Relaxed structures: amorphous Hf47La30Y15Ba8 oxide

A learned potential made each cell by melting and quenching, and DFT then relaxed it at 0 K.

A cell of the glass, with its volume free (Ba3Hf17La12O64Y6), relaxed in r2SCAN+rVV10:
102
Lattice="11.4363 0 0 0 11.4363 0 0 0 11.4363" pbc="T T T"
O 11.042 4.494 0.129
Y 6.822 6.894 0.132
O 2.716 3.648 0.302
O 4.835 7.831 0.546
O 10.812 9.202 0.698
O 8.746 5.532 0.793
O 7.674 8.931 0.759
La 1.866 10.107 0.843
O 7.569 1.706 0.861
O 3.374 1.07 1.019
La 9.495 3.049 1.145
La 11.296 6.895 1.093
Ba 5.48 3.506 1.229
O 5.893 11.072 1.67
O 9.476 11.427 1.666
Hf 9.232 9.323 1.922
La 3.259 7.025 2.226
O 3.719 9.877 2.218
Y 5.841 8.949 2.321
Hf 7.526 0.516 2.436
O 6.604 6.642 2.409
O 1.316 8.291 2.436
O 11.232 2.312 2.639
La 2.064 3.451 2.599
Hf 4.256 0.346 2.745
O 9.55 7.497 2.685
O 1.139 5.645 2.77
Hf 8.369 5.812 2.907
O 7.614 3.932 3.002
O 4.034 5.004 2.995
Hf 10.783 0.391 3.228
O 1.258 11.165 3.168
O 6 1.561 3.33
O 7.647 9.902 3.338
O 8.863 1.501 3.829
O 3.14 1.823 3.763
O 10.255 9.897 3.789
O 10.046 5.014 3.962
O 4.757 7.942 4.033
Y 5.474 5.842 4.536
La 0.857 8.945 4.484
Hf 7.113 2.714 4.675
Hf 0.542 5.693 4.707
O 4.011 11.078 4.666
O 7.779 6.378 4.841
Y 10.462 2.973 4.937
O 1.195 3.747 4.925
Hf 2.154 0.582 5.016
O 11.421 0.882 5.103
Y 8.629 8.716 5.132
O 5.686 3.806 5.419
O 10.666 7.288 5.426
O 2.049 6.855 5.456
O 8.534 3.62 5.96
O 1.967 10.263 6.048
O 6.812 1.293 6.058
La 4.51 9.155 6.077
Hf 9.221 5.67 6.196
O 11.032 4.822 6.341
O 9.048 10.446 6.33
O 4.905 6.559 6.584
O 6.842 9.146 6.621
O 2.202 1.583 6.776
Y 10.621 0.26 7.065
La 4.696 2.183 7.066
O 3.217 4.193 7.084
O 8.799 7.429 7.147
O 10.766 2.472 7.232
Hf 7.232 11.113 7.204
Hf 1.226 3.552 7.279
Hf 3.018 6.271 7.265
O 5.102 11.158 7.497
O 1.227 5.581 8.011
O 8.756 0.898 8.13
Hf 8.633 2.904 8.1
O 9.043 4.953 8.132
O 2.963 8.284 8.071
La 11.138 7.944 8.156
O 6.639 3.079 8.306
O 0.207 10.283 8.344
La 2.466 10.832 8.433
Hf 7.709 8.373 8.623
La 5.99 5.324 8.679
O 7.363 10.327 9.066
O 1.457 3.037 9.227
O 3.709 6.024 9.23
O 9.495 8.812 9.319
O 3.785 1.389 9.421
O 5.825 7.882 9.447
O 7.996 6.594 9.74
O 10.983 6.556 10.018
O 9.123 3.221 10.065
Hf 3.867 7.91 10.13
Hf 9.482 5.253 10.189
La 1.642 5.166 10.284
O 3.389 9.858 10.363
Ba 9.827 11.03 10.355
Ba 5.621 11.348 10.552
O 1.134 0.406 10.723
Hf 2.428 1.904 10.714
O 5.916 5.064 10.85
O 2.219 7.337 11.342
